Relaxed structures: P-3m1 Ta2C(0001) on R-3m Sb2Te3(0001)

7 cells of Ta2C(0001) on 4 of Sb2Te3(0001), with [41-50] along [1-210]; the film is strained by +4.3% and +4.3% in the plane and −2.5% along its normal. The learned potential PET-MAD placed the film on the substrate, for up to three pairs of terminations. DFT then relaxed up to 6 Å on each side of the interface, with the rest of the substrate held and the rest of the film rigid, and the same atoms of each slab alone.

The interface (21 C, 24 Sb, 42 Ta and 36 Te atoms), relaxed in r2SCAN+rVV10:
123
Lattice="8.5641 0 0 -4.2821 7.4168 0 0 0 56" pbc="T T F"
Te 0.005 0 6.811
Te 4.287 0 6.811
Te -2.136 3.709 6.811
Te 2.146 3.709 6.811
Sb 2.145 1.239 8.502
Sb 6.427 1.239 8.502
Sb 0.004 4.948 8.502
Sb 4.286 4.948 8.502
Te 0.002 2.474 10.475
Te 4.284 2.474 10.475
Te -2.139 6.183 10.475
Te 2.143 6.183 10.475
Sb 0 0 12.442
Sb 4.282 0 12.442
Sb -2.141 3.708 12.442
Sb 2.141 3.708 12.442
Te 2.141 1.236 14.143
Te 6.423 1.236 14.143
Te 0 4.944 14.143
Te 4.282 4.944 14.143
Te 0 2.472 17.172
Te 4.282 2.472 17.172
Te -2.141 6.181 17.172
Te 2.141 6.181 17.172
Sb 0 0 18.873
Sb 4.282 0 18.873
Sb -2.141 3.708 18.873
Sb 2.141 3.708 18.873
Te 2.141 1.236 20.847
Te 6.423 1.236 20.847
Te 0 4.944 20.847
Te 4.282 4.944 20.847
Sb 0 2.472 22.821
Sb 4.282 2.472 22.821
Sb -2.141 6.181 22.821
Sb 2.141 6.181 22.821
Te 0 0 24.522
Te 4.282 0 24.522
Te -2.141 3.708 24.522
Te 2.141 3.708 24.522
Te 2.141 1.236 27.551
Te 6.423 1.236 27.551
Te 0 4.944 27.551
Te 4.282 4.944 27.551
Sb 0 2.472 29.252
Sb 4.282 2.472 29.252
Sb -2.141 6.181 29.252
Sb 2.141 6.181 29.252
Te 2.11 3.708 31.108
Te 4.245 0.084 31.333
Te 6.461 3.628 31.284
Te 4.243 7.369 31.344
Sb 4.423 4.949 32.927
Sb 2.107 1.317 33.005
Sb -0.054 4.972 32.984
Te -2.021 6.248 34.976
Sb -0.761 2.808 35.109
Te 4.635 1.669 35.153
Te 2.212 3.823 35.182
Te 2.989 6.952 35.196
Ta 3.488 0.245 37.265
Ta 6.545 1.338 37.259
Ta 1.018 2.397 37.295
Ta 4.085 3.424 37.276
Ta -1.439 4.53 37.268
Ta 1.682 5.577 37.286
Ta -3.802 6.625 37.285
C -0.176 0.963 38.443
C 2.893 2.032 38.429
C 5.942 3.11 38.444
C 0.411 4.143 38.433
C 3.482 5.229 38.435
C 1.03 7.344 38.441
C -2.006 6.279 38.504
Ta 1.666 0.63 39.644
Ta 4.716 1.685 39.628
Ta -0.806 2.742 39.632
Ta 2.262 3.802 39.634
Ta 5.315 4.859 39.641
Ta -0.171 5.912 39.633
Ta 2.878 6.989 39.633
Ta 3.485 0.284 42.053
Ta 6.544 1.344 42.053
Ta 1.038 2.403 42.053
Ta 4.097 3.463 42.053
Ta -1.409 4.522 42.053
Ta 1.65 5.582 42.053
Ta 4.709 6.641 42.053
C -0.185 0.991 43.251
C 2.874 2.05 43.251
C 5.933 3.11 43.251
C 0.427 4.17 43.251
C 3.486 5.229 43.251
C -2.02 6.289 43.251
C 1.039 7.348 43.251
Ta 1.652 0.637 44.449
Ta 4.711 1.697 44.449
Ta -0.794 2.756 44.449
Ta 2.264 3.816 44.449
Ta 5.323 4.876 44.449
Ta -0.183 5.935 44.449
Ta 2.876 6.995 44.449
Ta 3.485 0.287 46.871
Ta 6.543 1.347 46.871
Ta 1.038 2.406 46.871
Ta 4.096 3.466 46.871
Ta -1.409 4.526 46.871
Ta 1.65 5.585 46.871
Ta 4.708 6.645 46.871
C -0.185 0.995 48.033
C 2.873 2.054 48.033
C 5.932 3.114 48.033
C 0.426 4.173 48.033
C 3.485 5.233 48.033
C -2.021 6.292 48.033
C 1.038 7.352 48.033
Ta 1.651 0.637 49.204
Ta 4.71 1.697 49.204
Ta -0.796 2.756 49.204
Ta 2.263 3.816 49.204
Ta 5.322 4.875 49.204
Ta -0.184 5.935 49.204
Ta 2.875 6.994 49.204

The strained slab of P-3m1 Ta2C(0001) alone (21 C and 42 Ta atoms), relaxed in r2SCAN+rVV10:
63
Lattice="8.5641 0 0 -4.2821 7.4168 0 0 0 25.6" pbc="T T F"
Ta 3.492 0.237 6.808
Ta 6.551 1.296 6.808
Ta 1.045 2.356 6.808
Ta 4.104 3.415 6.808
Ta -1.402 4.475 6.808
Ta 1.657 5.534 6.808
Ta 4.716 6.594 6.808
C -0.177 0.939 7.957
C 2.882 1.998 7.957
C 5.94 3.058 7.957
C 0.435 4.117 7.957
C 3.493 5.177 7.957
C -2.012 6.236 7.957
C 1.046 7.296 7.957
Ta 1.662 0.585 9.166
Ta 4.721 1.645 9.166
Ta -0.785 2.704 9.166
Ta 2.274 3.764 9.166
Ta 5.333 4.824 9.166
Ta -0.173 5.883 9.166
Ta 2.886 6.942 9.166
Ta 3.491 0.237 11.602
Ta 6.549 1.296 11.602
Ta 1.044 2.356 11.602
Ta 4.102 3.416 11.602
Ta -1.403 4.475 11.602
Ta 1.655 5.535 11.602
Ta 4.714 6.594 11.602
C -0.179 0.944 12.8
C 2.879 2.003 12.8
C 5.938 3.063 12.8
C 0.432 4.122 12.8
C 3.491 5.182 12.8
C -2.014 6.241 12.8
C 1.044 7.301 12.8
Ta 1.658 0.59 13.998
Ta 4.716 1.65 13.998
Ta -0.789 2.709 13.998
Ta 2.269 3.769 13.998
Ta 5.328 4.828 13.998
Ta -0.177 5.888 13.998
Ta 2.881 6.947 13.998
Ta 3.49 0.24 16.42
Ta 6.549 1.3 16.42
Ta 1.043 2.359 16.42
Ta 4.102 3.419 16.42
Ta -1.404 4.478 16.42
Ta 1.655 5.538 16.42
Ta 4.713 6.597 16.42
C -0.18 0.947 17.582
C 2.879 2.007 17.582
C 5.937 3.066 17.582
C 0.432 4.126 17.582
C 3.49 5.185 17.582
C -2.015 6.245 17.582
C 1.043 7.304 17.582
Ta 1.657 0.59 18.753
Ta 4.715 1.649 18.753
Ta -0.79 2.709 18.753
Ta 2.268 3.768 18.753
Ta 5.327 4.828 18.753
Ta -0.179 5.887 18.753
Ta 2.88 6.947 18.753
